Relaxed surfaces of MnScHfCo3 (R3m)

Miller indices refer to the conventional cell with roughly a = 4.9 Å, c = 12.2 Å. A slab's termination, or an adsorbate's site, needn't be the most stable one. Unless it was free, the lattice is the bulk crystal's, which may come from another functional.

A (10-11) slab (18 Co, 6 Hf, 6 Mn and 6 Sc atoms, net moment 36.9 μB), relaxed in r2SCAN+rVV10 with the first 16 atoms held:
36
Lattice="4.8807 0 0 -0.0996 8.5103 0 0 0 27.0558" pbc="T T F"
Co 1.194 0.699 11.018
Co 3.584 4.954 11.018
Sc 1.159 3.534 11.519
Sc 3.549 7.789 11.519
Mn 2.394 1.401 13.027
Co 4.832 1.397 13.024
Co 3.584 3.528 13.024
Co 2.342 5.652 13.024
Mn 4.785 5.656 13.027
Co 1.094 7.784 13.024
Hf 1.13 3.518 14.531
Hf 3.521 7.773 14.531
Co 3.584 2.098 15.037
Co 1.094 6.353 15.037
Sc 1.159 0.678 15.537
Sc 3.549 4.933 15.537
Sc 0.901 6.235 7.547
Mn 2.442 4.25 8.911
Mn 4.677 8.507 8.896
Co 3.534 6.413 8.976
Co 1.136 2.14 9.234
Co 0.041 4.305 9.196
Co 2.232 8.352 9.152
Hf 3.622 2.119 10.472
Hf 1.138 6.371 10.498
Co 1.138 4.97 17.033
Co 3.644 0.696 17.068
Co 2.375 2.829 17.051
Mn 4.807 2.798 17.051
Mn 2.321 7.083 17.084
Co 4.784 7.06 17.064
Hf 1.329 0.841 18.514
Hf 3.656 4.88 18.519
Co 1.271 3.719 18.948
Co 3.653 7.7 18.965
Sc 1.233 6.441 19.651

A (10-11) slab (9 Co, 3 Hf, 3 Mn and 3 Sc atoms, net moment 19 μB), relaxed in r2SCAN+rVV10 with the first 6 atoms held:
18
Lattice="4.8807 0 0 -2.3906 4.2552 0 0 0 25.5507" pbc="T T F"
Mn 4.877 0.002 11.522
Co -1.194 2.129 11.519
Co 0.049 4.253 11.519
Hf 1.26 2.119 13.026
Co 3.687 0.699 13.532
Sc -1.159 3.534 14.032
Mn 0.067 2.817 7.3
Co 1.258 0.709 7.744
Co 2.488 2.811 7.744
Hf 3.651 0.719 8.938
Co -1.147 3.528 9.515
Sc 1.24 2.13 10.031
Co -0.012 1.43 15.555
Mn 2.45 1.422 15.577
Co 1.237 3.565 15.555
Hf -1.275 3.602 16.968
Co 1.131 2.194 17.52
Sc 3.526 0.793 18.192

A (01-12) slab (9 Co, 3 Hf, 3 Mn and 3 Sc atoms, net moment 18.3 μB), relaxed in r2SCAN+rVV10 with the first 6 atoms held:
18
Lattice="4.8807 0 0 0 4.9302 0 0 0 24.5403" pbc="T T F"
Mn 2.387 2.465 10.968
Co 4.83 2.465 10.974
Hf 1.161 0 11.84
Co 3.587 1.235 12.705
Co 3.587 3.695 12.705
Sc 1.132 2.465 13.572
Mn 0.07 0 7.401
Co 2.593 0 7.718
Hf 3.563 2.465 8.349
Co 1.185 1.266 9.205
Co 1.185 3.664 9.205
Sc 3.641 0 10.053
Co 2.35 0 14.485
Mn 4.778 0 14.464
Hf 3.564 2.465 15.251
Co 1.123 1.289 16.161
Co 1.123 3.641 16.161
Sc 3.579 0 17.05

A (0001) slab (18 Co, 6 Hf, 6 Mn and 6 Sc atoms, net moment 37.9 μB), relaxed in r2SCAN+rVV10 with the first 16 atoms held:
36
Lattice="4.9302 0 0 0 8.5394 0 0 0 26.8941" pbc="T T F"
Mn 2.465 1.423 10.965
Mn 0 5.693 10.965
Sc 0 2.846 11.465
Sc 2.465 7.116 11.465
Co 1.235 0.713 12.953
Co 3.695 0.713 12.953
Co 2.465 2.844 12.953
Co 1.23 4.983 12.953
Co 3.7 4.983 12.953
Co 0 7.113 12.953
Hf 0 2.846 14.443
Hf 2.465 7.116 14.443
Mn 0 0 14.93
Mn 2.465 4.27 14.93
Sc 2.465 1.423 15.429
Sc 0 5.693 15.429
Sc 0 8.297 7.521
Co 2.465 8.465 8.916
Co 1.165 1.986 8.994
Co 3.765 1.986 8.994
Co 0 4.246 8.992
Co 1.247 6.411 8.963
Co 3.683 6.411 8.963
Hf 2.465 4.254 10.171
Hf 0 0.013 10.464
Co 0 1.453 16.969
Co 1.246 3.585 16.99
Co 3.685 3.585 16.99
Co 2.465 5.713 16.993
Co 1.231 7.855 16.99
Co 3.699 7.855 16.99
Hf 0 5.76 18.303
Hf 2.465 1.494 18.351
Mn 0 2.851 19.041
Mn 2.465 7.196 19.058
Sc 0 0.062 19.596

A (11-23) slab (15 Co, 5 Hf, 5 Mn and 5 Sc atoms, net moment 31.5 μB), relaxed in r2SCAN+rVV10 with the first 12 atoms held:
30
Lattice="4.8807 0 0 -2.3906 8.1683 0 0 0 24.6807" pbc="T T F"
Co -1.097 4.795 10.9
Hf 1.329 1.083 11.687
Co 3.784 2.568 11.945
Mn 2.594 6.649 11.944
Co 0.15 6.651 11.949
Sc 1.358 4.05 12.208
Co 3.784 0.332 12.994
Hf -1.061 4.787 13.78
Co 0.15 2.187 14.043
Mn 2.594 2.185 14.038
Co 1.393 6.272 14.039
Sc -1.033 7.754 14.301
Hf 3.921 1.79 7.553
Mn 0.16 7.451 7.694
Sc -1.123 4.83 7.846
Co 1.407 3.326 7.867
Co 2.536 7.395 8.005
Co 1.379 1.105 8.787
Hf 1.334 5.52 9.609
Mn 0.112 2.96 9.824
Co 2.582 2.979 9.827
Co -1.058 7.009 9.844
Sc 3.761 0.362 10.116
Co 1.336 4.025 15.106
Hf 3.776 0.397 15.883
Co 2.73 6.037 15.958
Co 1.28 1.847 16.107
Mn 0.245 5.906 16.226
Sc 3.555 3.452 16.547
Co -1.204 7.933 17.003

A (01-15) slab (15 Co, 5 Hf, 5 Mn and 5 Sc atoms, net moment 32.2 μB), relaxed in r2SCAN+rVV10 with the first 11 atoms held:
30
Lattice="4.9302 0 0 2.4651 8.1461 0 0 0 24.6121" pbc="T T F"
Mn 4.93 1.37 10.611
Co 3.695 5.447 10.615
Co 6.165 5.447 10.615
Hf 4.93 8.036 10.878
Co 4.93 3.579 11.656
Sc 2.465 7.273 12.433
Co 1.23 1.717 12.693
Co 3.7 1.717 12.693
Mn 4.93 5.786 12.689
Hf 2.465 4.306 12.956
Co 4.93 7.995 13.734
Co 2.465 2.666 7.755
Sc 4.93 6.717 8.101
Mn 2.465 5.054 8.459
Co 1.213 0.92 8.585
Co 3.718 0.92 8.585
Hf 4.93 3.546 8.77
Co 2.465 7.265 9.544
Sc 2.465 2.876 10.337
Sc 4.93 3.564 14.483
Mn 2.465 2.069 14.76
Co 3.7 6.213 14.848
Co 6.16 6.213 14.848
Hf 4.93 0.587 15.038
Co 2.465 4.381 15.819
Co 1.147 2.548 16.652
Co 3.783 2.548 16.652
Sc 2.465 0.125 16.918
Hf 4.93 5.113 16.961
Mn 2.465 6.623 17.019

A (02-21) slab (15 Co, 5 Hf, 5 Mn and 5 Sc atoms, net moment 30.5 μB), relaxed in r2SCAN+rVV10 with the first 11 atoms held:
30
Lattice="4.9302 0 0 -2.4651 8.0561 0 0 0 24.7198" pbc="T T F"
Co 2.465 1.449 10.656
Co -1.235 5.477 10.652
Co 1.235 5.477 10.652
Hf 0 2.915 10.916
Mn 0 7.297 11.703
Sc 2.465 3.635 12.491
Co 1.235 1.072 12.753
Co 3.695 1.072 12.753
Co 0 5.099 12.757
Hf 2.465 6.566 13.017
Mn 0 2.892 13.804
Mn 2.465 8.044 7.414
Sc 0 4.187 8.094
Co 1.226 1.757 8.633
Co 3.704 1.757 8.633
Co 2.465 5.918 8.587
Hf 0 7.242 8.854
Mn 2.465 3.662 9.567
Sc 2.465 8.028 10.399
Sc 0 7.289 14.54
Co 0 0.703 14.861
Co -1.229 4.708 14.897
Co 1.229 4.708 14.897
Hf 2.465 2.172 15.102
Mn 2.465 6.551 15.906
Co 1.347 0.329 16.741
Co 3.583 0.329 16.741
Co 2.465 4.179 16.837
Sc 0 2.67 16.997
Hf 0 5.728 17.043

A (10-14) slab (15 Co, 5 Hf, 5 Mn and 5 Sc atoms, net moment 29.4 μB), relaxed in r2SCAN+rVV10 with the first 12 atoms held:
30
Lattice="4.9302 0 0 0 6.9374 0 0 0 25.9802" pbc="T T F"
Co 1.23 1.716 11.158
Co 3.7 1.716 11.158
Hf 0 4.32 11.156
Sc 2.465 6.052 11.16
Co 2.465 3.471 12.38
Mn 0 6.935 12.383
Hf 2.465 0.887 13.596
Sc 0 2.619 13.6
Co 1.235 5.22 13.598
Co 3.695 5.22 13.598
Co 0 0.038 14.82
Mn 2.465 3.501 14.823
Mn 0 6.821 7.401
Co 2.465 3.548 7.636
Sc 0 2.751 8.547
Hf 2.465 0.827 8.797
Co 1.238 5.206 8.772
Co 3.692 5.206 8.772
Co 0 0.035 9.875
Mn 2.465 3.419 9.932
Hf 0 4.36 16.044
Sc 2.465 6.096 15.992
Co 1.232 1.793 16.08
Co 3.698 1.793 16.08
Mn 0 0.151 17.315
Co 2.465 3.473 17.373
Co 1.226 5.219 18.239
Co 3.704 5.219 18.239
Hf 2.465 0.829 18.359
Sc 0 2.773 18.626

A (20-25) slab (21 Co, 7 Hf, 7 Mn and 7 Sc atoms, net moment 43.3 μB), relaxed in r2SCAN+rVV10 with the first 16 atoms held:
42
Lattice="4.9302 0 0 -2.4651 10.6543 0 0 0 25.9177" pbc="T T F"
Sc 0 9.022 10.874
Co 1.23 0.901 11.467
Co 3.7 0.901 11.467
Co 0 6.231 11.47
Hf 0 3.436 12.062
Mn 2.465 9.601 12.267
Sc 2.465 5.121 12.462
Co 2.465 2.329 13.059
Co -1.23 7.654 13.056
Co 1.23 7.654 13.056
Hf 0 10.189 13.651
Mn 0 5.7 13.855
Sc 0 1.22 14.051
Co 1.235 3.753 14.645
Co 3.695 3.753 14.645
Co 2.465 9.082 14.648
Mn 2.465 10.634 7.42
Sc 2.465 6.43 7.61
Co 2.465 3.542 8.415
Co -1.209 8.711 8.438
Co 1.209 8.711 8.438
Hf 2.465 0.63 8.982
Mn 0 6.749 9.045
Sc 0 2.541 9.109
Co 2.465 10.23 9.84
Co 1.241 4.858 9.857
Co 3.689 4.858 9.857
Hf 2.465 7.31 10.461
Mn 2.465 2.847 10.659
Hf 2.465 6.191 15.287
Mn 2.465 1.829 15.479
Sc 0 7.955 15.625
Co -1.239 10.486 16.206
Co 1.239 10.486 16.206
Co 0 4.963 16.296
Hf 0 2.099 16.928
Mn 2.465 8.599 17.068
Sc 2.465 4.022 17.498
Co -1.202 6.587 17.562
Co 1.202 6.587 17.562
Co 2.465 1.37 17.782
Hf 0 9.427 18.167

A (12-32) slab (21 Co, 7 Hf, 7 Mn and 7 Sc atoms, net moment 43 μB), relaxed in r2SCAN+rVV10 with the first 15 atoms held:
42
Lattice="6.9374 0 0 -3.3637 7.7242 0 0 0 25.5145" pbc="T T F"
Hf -0.817 2.685 11.007
Co 3.536 3.837 11.395
Co 1.858 7.701 11.398
Sc 0.955 4.994 11.785
Co 1.788 2.291 12.172
Mn 3.577 6.147 12.173
Hf -0.747 7.31 12.564
Co 0.032 0.738 12.953
Co -1.646 4.602 12.956
Sc 4.389 1.895 13.342
Mn 0.073 3.048 13.73
Co 1.858 6.916 13.73
Hf 2.687 4.211 14.122
Co 1.788 1.502 14.513
Co 0.102 5.363 14.51
Mn 3.52 7.661 7.383
Co 1.871 3.392 7.645
Hf 2.792 0.778 7.972
Sc 4.498 3.403 8.42
Co 0.09 2.133 8.475
Co -1.851 6.171 8.505
Co 5.233 0.754 9.001
Mn 0.06 4.617 8.99
Hf 2.612 5.773 9.402
Co 1.857 3.07 9.83
Co 0.123 6.906 9.857
Sc 0.877 0.345 10.241
Mn 3.537 1.514 10.597
Co -1.651 5.339 10.616
Sc -2.505 6.522 14.865
Co -1.628 3.854 15.298
Mn 0.135 7.686 15.27
Hf 6.079 1.099 15.651
Co 3.578 2.257 16.034
Co 1.839 6.122 16.168
Sc 1.216 3.103 16.682
Co 1.681 0.415 16.761
Mn 3.607 4.623 16.93
Hf -0.6 5.658 17.019
Co 5.524 3.006 17.371
Co 3.369 7.111 17.519
Sc 4.004 0.735 17.952

A (21-31) slab (21 Co, 7 Hf, 7 Mn and 7 Sc atoms, net moment 42.3 μB), relaxed in r2SCAN+rVV10 with the first 16 atoms held:
42
Lattice="4.8807 0 0 2.291 10.6931 0 0 0 25.9957" pbc="T T F"
Sc 6.013 6.474 10.9
Mn 2.387 3.94 11.501
Co 4.83 3.946 11.499
Co 5.978 9.29 11.502
Hf 3.651 1.414 12.099
Co 3.587 5.914 12.297
Sc 3.523 10.417 12.5
Co 1.197 2.54 13.102
Co 2.34 7.889 13.099
Mn 4.777 7.884 13.1
Hf 1.161 5.357 13.698
Co 5.978 9.857 13.897
Sc 3.622 3.667 14.099
Co 2.439 1.139 14.698
Mn 4.877 1.134 14.699
Co 3.587 6.483 14.701
Sc 3.535 9.462 7.735
Co 3.305 4.754 7.771
Mn 4.808 6.81 8.189
Co 1.158 1.505 8.462
Co 2.351 6.834 8.49
Hf 1.022 4.189 8.978
Co 5.974 8.73 9.04
Sc 3.512 2.288 9.089
Co 3.589 5.322 9.891
Co 4.695 10.641 9.909
Mn 7.151 10.67 9.918
Hf 3.559 8.201 10.478
Co 1.173 1.975 10.726
Hf 3.545 9.334 15.3
Co 1.204 3.076 15.47
Sc 5.997 7.595 15.673
Mn 2.404 5.068 16.274
Co 4.829 5.066 16.266
Co 5.935 10.501 16.401
Hf 3.636 2.647 16.896
Co 3.555 6.993 17.148
Sc 1.157 0.794 17.463
Co 2.301 8.884 17.568
Co 1.144 3.515 17.704
Mn 4.767 8.927 17.969
Hf 5.879 6.217 18.285

A (11-20) slab (15 Co, 5 Hf, 5 Mn and 5 Sc atoms, net moment 30.7 μB), relaxed in r2SCAN+rVV10 with the first 12 atoms held:
30
Lattice="4.8807 0 0 -0.0996 6.9367 0 0 0 26.0953" pbc="T T F"
Co 1.197 1.734 11.2
Co 3.587 5.202 11.195
Co 2.439 0.003 12.43
Sc 3.622 2.601 12.43
Hf 1.161 4.338 12.43
Mn 4.777 6.934 12.43
Co 1.197 1.734 13.66
Co 3.587 5.202 13.665
Hf 3.651 0.869 14.895
Mn 2.387 3.466 14.895
Co 4.83 3.471 14.895
Sc 1.132 6.069 14.895
Sc 3.514 2.491 7.44
Mn 4.757 6.913 7.41
Hf 1.096 4.348 7.691
Co 2.31 6.907 7.85
Co 1.152 1.772 8.608
Co 3.575 5.13 8.617
Mn 2.387 3.454 9.948
Hf 3.656 0.891 9.975
Co 4.822 3.461 9.953
Sc 1.118 6.084 10.017
Co 1.174 1.738 16.147
Co 3.591 5.176 16.139
Hf 1.073 4.356 17.314
Co 2.304 6.913 17.301
Mn 4.872 0.005 17.402
Sc 3.565 2.515 17.501
Co 1.205 1.909 18.395
Co 3.355 5.131 18.373

A (10-17) slab (21 Co, 7 Hf, 7 Mn and 7 Sc atoms, net moment 45 μB), relaxed in r2SCAN+rVV10 with the first 16 atoms held:
42
Lattice="4.9302 0 0 -2.4651 10.7225 0 0 0 25.8574" pbc="T T F"
Mn 2.465 2.787 11.257
Co -1.23 8.149 11.252
Co 1.23 8.149 11.252
Sc 2.465 5.616 11.846
Co 2.465 10.136 12.042
Hf 0 3.929 12.236
Co 1.23 1.393 12.83
Co 3.7 1.393 12.83
Mn 0 6.754 12.836
Sc 0 9.583 13.424
Co 2.465 3.38 13.621
Hf 2.465 7.896 13.815
Co 1.235 5.36 14.409
Co 3.695 5.36 14.409
Mn -2.465 10.721 14.415
Sc 0 2.828 15.003
Hf 0 2.962 7.72
Mn 0 5.795 7.954
Co 1.248 0.501 8.343
Co 3.682 0.501 8.343
Sc 0 8.629 8.361
Co 2.465 2.405 8.848
Hf 2.465 6.738 9.116
Co 1.239 4.286 9.616
Co 3.691 4.286 9.616
Mn 2.465 9.513 9.636
Sc 0 1.656 10.324
Co 0 6.22 10.406
Hf 0 10.639 10.667
Co 0 7.324 15.28
Hf 2.465 1.115 15.394
Mn 2.465 3.999 15.979
Co -1.24 9.287 16.074
Co 1.24 9.287 16.074
Sc 2.465 6.793 16.659
Co 0 0.498 16.855
Hf 0 4.93 17.063
Co 1.238 2.407 17.426
Co 3.692 2.407 17.426
Mn 0 7.824 17.739
Sc 2.465 0.086 18.185
Co 2.465 4.238 18.252
